Relaxed structures from a DFT study of interstitial H in amorphous Ga-Zn oxide (Ga:Zn = 1:1)

They can include metastable forms and reference structures, such as a clean host or a free molecule. Learned potentials proposed many of the starting structures, and made any amorphous part.

A periodic cell (Ga36HO90Zn36, charge +1), relaxed in HSE06:
163
Lattice="12.613 0 0 0 12.613 0 0 0 12.613" pbc="T T T"
O 10.269 0.739 0.1
O 12.172 10.606 0.298
Zn 6.167 6.962 0.367
O 2.616 10.58 0.36
O 12.556 7.545 0.596
O 8.62 10.951 0.64
O 6.62 1.173 0.698
Zn 6.756 3.109 0.798
O 3.954 0.274 1.048
O 6.982 8.652 1.008
O 0.886 3.228 1.102
Zn 9.068 5.293 1.158
Zn 3.838 2.226 1.252
O 11.109 5.144 1.291
Zn 9.397 1.889 1.406
O 8.481 3.532 1.383
Zn 8.929 8.712 1.369
Ga 3.497 9.195 1.464
Zn 0.298 1.417 1.553
Ga 4.433 5.3 1.68
Ga 5.658 0.052 1.849
O 5.217 3.624 1.912
Ga 12.068 11.088 2.047
Zn 2.594 11.874 1.981
O 5.75 6.454 2.245
Ga 0.427 7.967 2.308
O 11.235 2.112 2.37
O 8.749 6.77 2.422
O 2.275 8.146 2.367
Ga 8.736 11.513 2.401
O 2.85 5.356 2.506
O 0.763 12.393 2.451
Ga 1.862 3.856 2.556
Ga 11.483 3.9 2.584
O 6.767 11.517 2.728
O 2.75 2.288 2.843
O 10.604 11.755 2.836
O 8.663 0.755 2.866
O 4.631 9.484 2.871
Zn 6.576 9.571 2.853
O 12.415 9.56 3.044
O 8.723 9.692 3.058
O 5.252 1.063 3.449
Ga 7.137 6.767 3.41
Zn 10.381 6.444 3.546
O 12.316 6.769 3.525
O 0.406 4.095 3.644
Zn 10.481 0.861 3.696
Zn 5.904 3.71 3.74
O 2.894 11.32 3.79
O 10.262 4.436 3.916
Zn 7.128 0.85 4.044
Zn 2.836 7.364 4.046
Ga 3.783 1.817 4.332
O 6.943 8.305 4.44
O 6.92 5.317 4.52
Ga 4.082 10.194 4.518
Zn 1.476 12.433 4.474
Zn 8.513 4.106 4.669
Ga 0.502 5.623 4.748
O 7.273 2.677 4.802
Ga 8.843 9.012 4.797
Ga 12.156 9.863 4.891
O 4.472 3.41 5.07
O 9.588 7.315 5.071
O 2.207 6.004 5.199
O 10.401 10.028 5.282
O 2.501 1.129 5.371
O 3.371 8.709 5.437
O 10.419 1.629 5.504
O 0.111 11.55 5.469
Zn 10.889 3.55 5.689
O 5.408 10.627 5.714
O 7.627 12.587 5.745
O 0.439 8.568 5.761
Zn 3.278 4.65 6.067
O 12.202 4.876 6.15
Zn 6.009 2.701 6.333
Zn 6.42 5.68 6.386
Zn 6.421 8.977 6.369
Zn 11.752 0.25 6.503
Ga 8.962 0.941 6.507
O 9.307 4.577 6.518
O 8.211 9.698 6.479
Ga 9.33 6.445 6.648
Ga 1.931 8.993 6.605
Ga 6.06 12.089 6.607
O 5.173 1.094 6.839
H 1.324 11.269 6.795
Ga 9.78 10.479 6.957
Zn 2.183 1.655 7.188
O 4.572 5.765 7.228
O 7.651 6.931 7.162
O 1.986 10.76 7.317
O 2.395 3.597 7.403
O 10.02 12.253 7.38
O 0.334 1.222 7.504
O 6.564 4.079 7.537
O 10.778 6.747 7.815
Ga 11.976 5.334 7.889
Zn 4.086 7.502 7.855
O 8.54 1.859 8
Zn 8.433 3.775 8.125
O 2.321 8.154 8.193
O 5.623 8.601 8.157
O 10.908 9.848 8.24
O 5.919 11.907 8.464
O 3.026 0.52 8.647
Ga 4.827 0.895 8.712
O 11.295 3.857 8.743
Ga 5.142 4.675 8.715
O 0.869 5.783 8.841
Zn 12.395 2.173 8.994
Ga 2.051 4.277 9.026
Zn 7.142 7.475 8.975
Ga 10.749 8.188 8.975
Ga 2.341 11.509 9.044
O 4.754 2.846 9.145
Zn 5.587 10.222 9.3
Zn 9.271 0.752 9.351
Ga 1.177 7.495 9.513
Zn 11.597 11.265 9.518
O 6.287 5.803 9.719
O 9.043 7.871 9.683
O 11.168 0.757 9.875
O 3.494 5.088 9.865
O 8.812 4.196 10.04
O 1.278 2.97 10.053
O 12.216 8.251 10.104
O 0.855 11.249 10.064
O 3.688 10.72 10.161
Ga 10.633 4.196 10.442
O 6.831 9.411 10.649
O 10.151 10.807 10.732
O 8.183 0.168 10.843
O 5.033 0.841 10.764
Zn 8.775 9.475 10.839
Ga 7.272 4.792 10.89
O 2.36 7.573 10.916
Ga 4.627 2.719 10.964
O 11.018 5.832 11.184
Zn 3.162 9.236 11.273
Zn 9.381 6.844 11.37
Ga 2.989 5.92 11.478
Ga 11.561 1.344 11.587
O 11.591 3.154 11.586
O 6.228 3.447 11.555
Ga 6.604 0.348 11.671
Ga 1.33 3.211 11.892
Zn 3.972 11.91 11.867
O 1.314 5.167 11.95
Zn 11.687 8.93 12.05
Zn 0.912 11.579 11.977
Ga 9.44 11.91 11.988
O 3.258 2.936 12.143
O 0.625 0.918 12.236
O 7.819 5.968 12.226
O 9.806 8.452 12.328
Ga 6.209 9.687 12.351
O 5.801 11.439 12.443
Ga 12.261 5.823 12.587
O 4.449 5.904 12.556
O 4.545 8.77 12.589

A periodic cell (Ga36HO90Zn36, charge -1), relaxed in r2SCAN:
163
Lattice="12.613 0 0 0 12.613 0 0 0 12.613" pbc="T T T"
O 11.998 10.59 0.014
O 4.485 8.619 0.054
O 5.643 11.285 0.141
O 10.676 0.567 0.242
O 2.548 10.429 0.205
Zn 6.104 6.928 0.372
O 12.589 7.43 0.532
O 8.62 11.019 0.586
O 6.406 1.048 0.668
Zn 6.839 2.911 0.803
O 0.847 3.15 1.078
Zn 9.062 5.227 1.111
O 6.982 8.603 1.059
O 3.812 0.136 1.201
Zn 9.536 1.822 1.302
Zn 3.969 2.091 1.304
O 8.556 3.437 1.322
O 11.117 5.108 1.3
Zn 8.943 8.636 1.346
Zn 0.185 1.344 1.422
Ga 3.41 9.255 1.478
Ga 4.422 5.195 1.676
Ga 11.946 11.034 1.786
O 0.759 12.21 1.817
Ga 5.603 12.435 1.835
O 5.265 3.527 1.915
O 5.77 6.339 2.237
Ga 0.425 7.889 2.241
O 11.259 2.063 2.415
O 2.81 5.164 2.426
O 8.767 6.717 2.378
Ga 8.75 11.487 2.376
Ga 1.861 3.658 2.535
O 2.247 8.174 2.456
Zn 2.507 12.234 2.532
Ga 11.486 3.852 2.587
O 8.703 0.754 2.796
O 12.314 9.509 2.803
O 4.593 9.669 2.844
O 6.844 11.472 2.811
O 10.62 11.683 2.833
O 2.737 2.071 2.871
Zn 6.572 9.54 2.858
O 8.801 9.636 3.009
Ga 7.153 6.743 3.388
O 5.225 0.894 3.506
Zn 10.393 6.398 3.51
O 12.324 6.736 3.523
Zn 10.514 0.789 3.712
Zn 5.92 3.758 3.722
O 0.421 3.996 3.651
O 10.267 4.412 3.912
Zn 7.153 0.828 3.984
O 2.796 11.275 4.136
Ga 3.831 1.769 4.39
Zn 2.425 7.767 4.359
O 6.956 8.297 4.405
O 6.949 5.321 4.545
Ga 12.251 10.033 4.611
Ga 4.178 10.201 4.585
O 7.242 2.669 4.748
Zn 8.526 4.062 4.666
Ga 0.53 5.534 4.698
Ga 8.927 8.97 4.741
O 4.466 3.437 5.029
O 9.527 7.219 5.025
O -0.001 11.775 5.086
O 2.18 6.059 5.188
O 0.847 8.843 5.343
O 10.579 9.809 5.269
O 10.38 1.672 5.471
O 2.632 1.183 5.569
Zn 1.833 12.106 5.61
O 7.674 0.014 5.737
Zn 10.9 3.53 5.699
O 3.532 8.763 5.686
O 5.566 10.643 5.679
Zn 3.312 4.733 6.014
O 12.19 4.877 6.133
Zn 6.005 2.724 6.302
Zn 11.839 0.315 6.396
Zn 6.393 5.734 6.386
Zn 6.543 8.987 6.405
O 8.338 9.698 6.407
O 9.282 4.565 6.523
Ga 9.032 0.897 6.557
Ga 6.113 12.127 6.604
Ga 9.278 6.437 6.651
Ga 1.951 9.302 6.698
O 5.218 1.125 6.876
Ga 9.945 10.437 6.884
O 4.561 5.845 7.202
O 7.62 6.984 7.196
O 10.18 12.211 7.235
O 0.33 1.456 7.332
Zn 2.248 1.796 7.338
O 2.054 11.005 7.295
O 2.487 3.713 7.424
O 6.514 4.11 7.512
Zn 4.063 7.681 7.557
O 10.752 6.777 7.783
Ga 11.939 5.351 7.869
O 8.575 1.829 8.043
Zn 8.365 3.76 8.094
O 5.628 8.671 8.134
O 2.252 8.23 8.157
O 11.008 9.835 8.243
O 5.901 11.885 8.435
O 3.019 0.607 8.748
O 11.245 3.884 8.729
Ga 5.074 4.706 8.717
Ga 4.848 0.88 8.76
O 0.831 5.818 8.813
Zn 12.357 2.207 8.922
Ga 2.009 4.337 9.041
Ga 10.715 8.197 8.985
Zn 7.047 7.52 9.05
Ga 2.333 11.55 9.064
O 4.814 2.845 9.197
Zn 5.578 10.246 9.374
Ga 1.183 7.52 9.49
Zn 9.207 0.972 9.592
Zn 11.568 11.291 9.57
O 6.236 5.816 9.729
O 9.013 7.933 9.687
O 11.184 0.806 9.8
O 3.474 5.096 9.863
O 1.214 3.006 10.015
O 8.735 4.248 9.971
O 12.198 8.216 10.102
O 0.835 11.302 10.101
O 3.697 10.718 10.179
Ga 10.534 4.206 10.418
O 9.84 11.062 10.491
O 6.722 9.168 10.702
H 7.03 11.524 10.656
O 5.045 0.764 10.803
Zn 8.679 9.568 10.85
Ga 7.222 4.802 10.9
O 2.34 7.538 10.912
Ga 4.722 2.626 11.018
O 10.975 5.832 11.178
O 8.434 0.86 11.325
Zn 3.127 9.215 11.287
Zn 9.345 6.883 11.364
Ga 11.626 1.379 11.495
Ga 2.973 5.89 11.494
Ga 6.683 0.112 11.641
O 11.318 3.15 11.645
O 6.248 3.456 11.63
Ga 1.462 3.013 11.884
O 1.329 5.046 11.92
O 0.765 1.089 12.016
Zn 11.739 8.803 11.994
Zn 3.907 11.861 11.978
Ga 9.506 12.031 12.008
Zn 0.987 11.597 12.089
O 3.333 2.835 12.195
O 7.815 5.974 12.227
O 9.796 8.513 12.278
Ga 6.105 9.58 12.395
Ga 12.272 5.681 12.543
O 4.448 5.813 12.55

A periodic cell (Ga36HO90Zn36, charge -1), relaxed in HSE06:
163
Lattice="12.613 0 0 0 12.613 0 0 0 12.613" pbc="T T T"
O 12.007 10.572 0.034
O 4.486 8.632 0.058
O 5.646 11.289 0.145
O 10.662 0.573 0.228
O 2.552 10.433 0.218
Zn 6.111 6.924 0.374
O 12.588 7.421 0.544
O 8.614 11.027 0.581
O 6.4 1.052 0.663
Zn 6.826 2.919 0.794
O 0.855 3.147 1.072
Zn 9.063 5.218 1.113
O 6.973 8.605 1.058
O 3.819 0.134 1.212
Zn 9.528 1.822 1.307
Zn 3.967 2.09 1.309
O 8.546 3.433 1.314
O 11.12 5.099 1.3
Zn 8.929 8.622 1.349
Zn 0.179 1.346 1.415
Ga 3.415 9.249 1.483
Ga 4.421 5.2 1.668
Ga 11.952 11.029 1.798
O 0.75 12.216 1.83
Ga 5.607 12.445 1.834
O 5.261 3.538 1.913
O 5.772 6.334 2.235
Ga 0.427 7.89 2.246
O 11.256 2.069 2.409
O 2.811 5.164 2.408
O 8.762 6.709 2.382
Ga 8.748 11.484 2.369
Ga 1.858 3.668 2.527
O 2.244 8.179 2.459
Zn 2.503 12.216 2.523
Ga 11.484 3.852 2.589
O 8.7 0.744 2.795
O 12.326 9.51 2.816
O 6.841 11.476 2.806
O 10.616 11.681 2.821
O 2.738 2.092 2.873
Zn 6.57 9.545 2.857
O 4.588 9.66 2.852
O 8.803 9.639 3.008
Ga 7.149 6.743 3.387
O 5.224 0.908 3.501
Zn 10.392 6.391 3.518
O 12.324 6.737 3.523
O 0.42 4.003 3.639
Zn 10.508 0.79 3.699
Zn 5.909 3.76 3.726
O 10.264 4.405 3.911
Zn 7.153 0.831 3.988
O 2.806 11.275 4.136
Ga 3.826 1.775 4.383
Zn 2.426 7.765 4.366
O 6.962 8.296 4.396
O 6.942 5.327 4.544
Ga 12.26 10.025 4.623
Ga 4.179 10.201 4.587
O 7.237 2.675 4.743
Zn 8.515 4.074 4.674
Ga 0.529 5.534 4.692
Ga 8.93 8.967 4.734
O 4.461 3.434 5.031
O 9.529 7.221 5.027
O 0.006 11.76 5.101
O 2.181 6.046 5.17
O 10.587 9.796 5.267
O 0.854 8.84 5.358
O 10.381 1.665 5.467
O 2.644 1.174 5.566
Zn 1.843 12.096 5.612
O 7.663 0.026 5.749
Zn 10.897 3.534 5.695
O 3.535 8.767 5.688
O 5.557 10.657 5.684
Zn 3.309 4.734 6.027
O 12.192 4.883 6.128
Zn 5.997 2.724 6.296
Zn 11.838 0.322 6.389
Zn 6.401 5.727 6.396
Zn 6.547 9.014 6.401
O 8.347 9.7 6.391
O 9.284 4.567 6.521
Ga 9.036 0.891 6.553
Ga 9.287 6.436 6.648
Ga 6.106 12.136 6.614
Ga 1.961 9.298 6.705
O 5.221 1.128 6.893
Ga 9.952 10.431 6.873
O 4.566 5.841 7.211
O 7.635 6.974 7.195
O 10.178 12.202 7.218
O 0.33 1.452 7.338
Zn 2.245 1.798 7.329
O 2.063 10.995 7.303
O 2.478 3.716 7.433
O 6.514 4.103 7.515
Zn 4.069 7.678 7.57
O 10.757 6.777 7.78
Ga 11.948 5.356 7.862
O 8.593 1.825 8.036
Zn 8.365 3.751 8.092
O 5.638 8.671 8.129
O 2.252 8.219 8.155
O 10.994 9.834 8.242
O 5.9 11.889 8.439
O 3.02 0.601 8.747
O 11.255 3.898 8.728
Ga 5.077 4.704 8.721
Ga 4.843 0.879 8.766
O 0.834 5.818 8.812
Zn 12.356 2.211 8.922
Ga 2.011 4.338 9.049
Zn 7.055 7.514 9.037
Ga 10.718 8.196 8.979
Ga 2.335 11.55 9.067
O 4.808 2.851 9.2
Zn 5.577 10.247 9.377
Ga 1.183 7.516 9.489
Zn 9.209 0.956 9.585
Zn 11.565 11.294 9.567
O 6.243 5.81 9.725
O 9.021 7.937 9.685
O 11.184 0.81 9.802
O 3.473 5.099 9.867
O 1.213 3.013 10.021
O 8.741 4.255 9.968
O 12.199 8.213 10.093
O 0.836 11.304 10.097
O 3.691 10.714 10.181
Ga 10.539 4.214 10.411
O 9.84 11.068 10.498
O 6.724 9.179 10.713
H 7.029 11.519 10.665
O 5.051 0.773 10.797
Ga 7.231 4.801 10.894
O 2.338 7.538 10.907
Zn 8.684 9.567 10.857
Ga 4.723 2.629 11.016
O 10.977 5.829 11.188
O 8.422 0.857 11.312
Zn 3.123 9.215 11.301
Zn 9.349 6.886 11.355
Ga 11.617 1.383 11.494
Ga 2.967 5.893 11.493
Ga 6.676 0.12 11.64
O 11.312 3.15 11.629
O 6.243 3.467 11.62
Ga 1.466 3.01 11.884
O 1.33 5.047 11.925
O 0.751 1.088 12.016
Zn 11.735 8.789 12.003
Zn 3.913 11.851 11.99
Ga 9.49 12.04 12.004
Zn 0.969 11.589 12.085
O 3.334 2.824 12.19
O 7.822 5.969 12.22
O 9.792 8.509 12.283
Ga 6.105 9.588 12.398
Ga 12.274 5.677 12.547
O 4.439 5.825 12.55

A periodic cell (Ga36HO90Zn36, charge -1), relaxed in r2SCAN:
163
Lattice="12.613 0 0 0 12.613 0 0 0 12.613" pbc="T T T"
O 12.036 10.622 0.016
O 10.351 0.677 0.12
O 2.588 10.536 0.172
Zn 6.076 6.957 0.359
O 12.506 7.468 0.556
O 8.671 10.924 0.637
O 6.59 1.143 0.836
Zn 6.735 3.082 0.789
O 6.974 8.623 1.015
Zn 9.064 5.237 1.112
O 0.846 3.149 1.151
O 3.924 0.15 1.28
Zn 3.925 2.13 1.32
O 8.486 3.47 1.333
O 11.105 5.098 1.299
Zn 8.938 8.727 1.296
Zn 0.186 1.335 1.435
Zn 9.415 1.83 1.419
Ga 3.412 9.297 1.433
Ga 4.371 5.249 1.711
Ga 12.031 11.016 1.796
O 5.219 3.576 1.948
O 0.802 12.234 1.895
Ga 5.665 12.546 1.945
O 5.74 6.386 2.226
Ga 0.426 7.888 2.243
O 11.23 2.041 2.375
O 8.763 6.716 2.369
O 2.257 8.19 2.413
Ga 8.786 11.474 2.414
O 2.788 5.145 2.51
Ga 1.878 3.611 2.621
Ga 11.516 3.828 2.562
Zn 2.546 12.365 2.607
O 12.345 9.51 2.833
O 4.581 9.678 2.811
O 6.857 11.448 2.778
O 10.67 11.684 2.777
O 8.757 0.716 2.911
O 2.786 2.03 2.945
Zn 6.565 9.523 2.86
O 8.808 9.63 3.023
Ga 7.151 6.709 3.363
Zn 10.401 6.381 3.476
O 12.338 6.711 3.504
O 5.302 0.967 3.565
Zn 10.641 0.735 3.738
O 0.408 3.955 3.692
Zn 5.889 3.683 3.775
O 10.266 4.384 3.881
Zn 7.212 0.872 4.049
O 2.885 11.386 4.195
Zn 2.413 7.755 4.336
O 6.983 8.254 4.379
Ga 3.88 1.707 4.538
O 6.93 5.281 4.514
Zn 8.524 4.064 4.631
Ga 12.244 10.056 4.636
Ga 4.167 10.173 4.565
Ga 0.527 5.523 4.704
Ga 8.939 8.943 4.744
O 7.269 2.665 4.854
O 9.592 7.211 5.023
O 4.48 3.409 5.128
O 12.595 11.806 5.107
O 2.169 6.064 5.2
O 10.55 9.874 5.252
O 0.834 8.854 5.352
O 10.514 1.628 5.499
O 2.512 1.274 5.594
O 5.654 10.502 5.559
Zn 10.879 3.537 5.678
O 3.509 8.755 5.663
Zn 1.83 12.138 5.653
O 7.819 12.511 5.669
Zn 3.259 4.695 6.048
O 12.145 4.898 6.117
Zn 6.011 2.659 6.423
Zn 6.393 5.614 6.379
Zn 6.549 8.845 6.356
O 8.337 9.627 6.435
Zn 11.88 0.283 6.522
Ga 9.088 0.894 6.501
O 9.256 4.521 6.509
Ga 6.238 11.967 6.46
O 5.231 0.929 6.568
Ga 9.321 6.389 6.628
Ga 1.952 9.291 6.704
Ga 9.92 10.428 6.896
O 7.63 6.904 7.123
O 4.558 5.827 7.165
O 2.101 11 7.27
O 10.153 12.198 7.332
Zn 2.296 1.821 7.422
O 2.223 3.759 7.374
O 0.478 1.109 7.644
O 6.458 4.063 7.635
Zn 4.003 7.62 7.599
O 10.764 6.712 7.792
Ga 12.015 5.312 7.882
O 8.617 1.809 7.979
Zn 8.356 3.714 8.104
O 5.632 8.55 8.096
O 2.239 8.237 8.182
O 11.028 9.802 8.205
O 6.03 11.705 8.293
Ga 5.084 0.734 8.56
O 3.247 0.592 8.682
O 11.275 3.834 8.708
Ga 5.019 4.893 8.79
O 0.828 5.796 8.887
Ga 10.734 8.159 8.95
H 6.163 1.743 9.015
Zn 12.424 2.211 8.989
Zn 7.12 7.476 8.957
Ga 2.406 11.599 9.01
Ga 2.202 4.329 9.099
O 4.169 3.315 9.304
Zn 5.518 10.138 9.26
Zn 9.213 0.686 9.397
Ga 1.184 7.494 9.525
Zn 11.654 11.278 9.525
O 9.01 7.874 9.638
O 11.136 0.795 9.822
O 3.355 5.654 9.762
O 6.271 5.874 9.774
O 8.749 4.208 9.984
O 1.282 3.048 10.068
O 12.18 8.228 10.091
O 3.747 10.702 10.08
O 0.912 11.344 10.062
Ga 10.566 4.204 10.388
O 9.962 10.965 10.487
O 6.794 9.395 10.646
Zn 8.741 9.51 10.757
Ga 4.562 2.641 10.943
Ga 7.223 4.761 10.887
O 8.128 0.283 10.957
O 4.888 0.788 11.015
O 2.148 7.695 11.087
O 10.953 5.835 11.166
Zn 3.113 9.299 11.226
Zn 9.313 6.854 11.357
Ga 11.521 1.39 11.517
O 6.2 3.378 11.526
Ga 2.894 6.047 11.531
O 11.422 3.192 11.617
Ga 6.532 0.362 11.776
Ga 1.393 3.092 11.934
O 1.307 5.103 11.994
Zn 11.733 8.839 11.96
Zn 0.989 11.644 12.031
Zn 3.91 11.904 12.027
Ga 9.436 11.909 11.965
O 0.65 1.074 12.065
O 7.782 5.941 12.226
O 9.79 8.493 12.235
O 3.269 2.869 12.251
Ga 6.158 9.65 12.351
Ga 12.232 5.728 12.545
O 4.379 5.872 12.58
O 4.51 8.729 12.603
O 5.789 11.407 12.558

A periodic cell (Ga36HO90Zn36, charge -1), relaxed in HSE06:
163
Lattice="12.613 0 0 0 12.613 0 0 0 12.613" pbc="T T T"
O 12.041 10.608 0.039
O 10.35 0.678 0.112
O 2.584 10.546 0.183
Zn 6.101 6.938 0.363
O 12.509 7.46 0.561
O 8.677 10.925 0.645
O 6.567 1.143 0.846
Zn 6.73 3.079 0.787
O 6.963 8.624 1.007
O 0.854 3.146 1.137
Zn 9.066 5.231 1.115
O 3.928 0.146 1.305
Zn 3.926 2.128 1.317
O 8.483 3.466 1.314
O 11.11 5.091 1.298
Zn 8.924 8.749 1.284
Zn 0.184 1.341 1.427
Zn 9.415 1.831 1.415
Ga 3.41 9.295 1.439
Ga 4.374 5.253 1.697
Ga 12.031 11.02 1.812
O 5.217 3.585 1.944
O 0.785 12.246 1.921
Ga 5.662 12.557 1.972
O 5.748 6.374 2.224
Ga 0.425 7.893 2.243
O 11.228 2.051 2.37
O 8.758 6.707 2.372
O 2.25 8.198 2.414
Ga 8.783 11.474 2.418
O 2.789 5.152 2.481
Ga 1.873 3.63 2.602
Ga 11.508 3.832 2.566
Zn 2.536 12.344 2.604
O 12.353 9.512 2.839
O 4.577 9.668 2.816
O 6.855 11.45 2.779
O 10.664 11.685 2.78
O 8.749 0.714 2.903
O 2.783 2.059 2.937
Zn 6.564 9.526 2.854
O 8.809 9.633 3.023
Ga 7.152 6.713 3.363
Zn 10.398 6.38 3.48
O 12.337 6.716 3.502
O 5.299 0.97 3.581
Zn 10.625 0.748 3.724
O 0.408 3.968 3.674
Zn 5.879 3.705 3.775
O 10.263 4.382 3.884
Zn 7.219 0.886 4.06
O 2.893 11.372 4.19
Zn 2.414 7.755 4.341
O 6.985 8.257 4.37
Ga 3.865 1.73 4.514
O 6.924 5.295 4.518
Zn 8.516 4.084 4.645
Ga 12.258 10.042 4.643
Ga 4.174 10.169 4.566
Ga 0.523 5.526 4.696
Ga 8.943 8.939 4.736
O 7.26 2.683 4.835
O 9.585 7.209 5.022
O 4.473 3.414 5.122
O 0.002 11.782 5.117
O 2.17 6.051 5.175
O 10.567 9.845 5.25
O 0.843 8.845 5.362
O 10.507 1.628 5.496
O 2.532 1.257 5.589
O 5.65 10.516 5.565
Zn 10.881 3.542 5.677
O 3.513 8.757 5.662
Zn 1.85 12.121 5.651
O 7.814 12.532 5.684
Zn 3.256 4.703 6.058
O 12.156 4.899 6.114
Zn 6.005 2.66 6.402
Zn 6.398 5.617 6.39
Zn 6.558 8.868 6.353
O 8.348 9.634 6.414
Zn 11.892 0.29 6.496
Ga 9.106 0.878 6.516
O 9.262 4.527 6.51
Ga 6.238 11.975 6.467
O 5.244 0.933 6.598
Ga 9.328 6.391 6.627
Ga 1.963 9.285 6.706
Ga 9.935 10.416 6.879
O 7.644 6.9 7.123
O 4.562 5.824 7.175
O 2.107 10.988 7.277
O 10.18 12.181 7.3
Zn 2.292 1.814 7.413
O 2.236 3.756 7.384
O 0.465 1.138 7.626
O 6.458 4.055 7.628
Zn 4.011 7.617 7.61
O 10.772 6.716 7.784
Ga 12.021 5.317 7.875
O 8.626 1.803 7.98
Zn 8.352 3.708 8.1
O 5.642 8.549 8.09
O 2.238 8.224 8.175
O 11.011 9.797 8.211
O 6.032 11.7 8.294
Ga 5.08 0.724 8.558
O 3.247 0.581 8.683
O 11.28 3.851 8.708
Ga 5.022 4.881 8.788
O 0.832 5.796 8.879
Zn 7.121 7.464 8.949
Ga 10.738 8.155 8.947
Zn 12.418 2.217 8.989
Ga 2.407 11.591 9.013
H 6.153 1.726 9.063
Ga 2.203 4.326 9.102
O 4.178 3.313 9.311
Zn 5.516 10.135 9.261
Zn 9.185 0.736 9.442
Ga 1.185 7.488 9.52
Zn 11.633 11.293 9.51
O 9.016 7.873 9.633
O 11.118 0.808 9.825
O 3.356 5.638 9.769
O 6.278 5.857 9.766
O 8.753 4.2 9.982
O 0.9 11.351 10.047
O 1.28 3.053 10.072
O 12.181 8.219 10.085
O 3.736 10.685 10.072
Ga 10.568 4.208 10.383
O 9.955 10.969 10.5
O 6.791 9.398 10.653
Zn 8.739 9.507 10.751
Ga 4.569 2.634 10.941
Ga 7.229 4.751 10.882
O 8.118 0.29 10.988
O 4.879 0.787 11.045
O 2.154 7.689 11.073
O 10.953 5.828 11.175
Zn 3.102 9.303 11.242
Zn 9.319 6.856 11.348
Ga 11.518 1.393 11.516
O 6.202 3.379 11.523
Ga 2.895 6.047 11.529
O 11.413 3.188 11.604
Ga 6.518 0.356 11.795
Ga 1.405 3.096 11.93
O 1.309 5.106 11.995
Zn 11.729 8.829 11.966
Zn 0.964 11.635 12.015
Ga 9.433 11.909 11.973
O 0.64 1.065 12.063
Zn 3.914 11.902 12.055
O 3.275 2.867 12.245
O 7.791 5.932 12.213
O 9.787 8.491 12.231
Ga 6.143 9.646 12.348
Ga 12.235 5.723 12.548
O 4.379 5.885 12.576
O 4.497 8.74 12.608
O 5.79 11.4 12.561
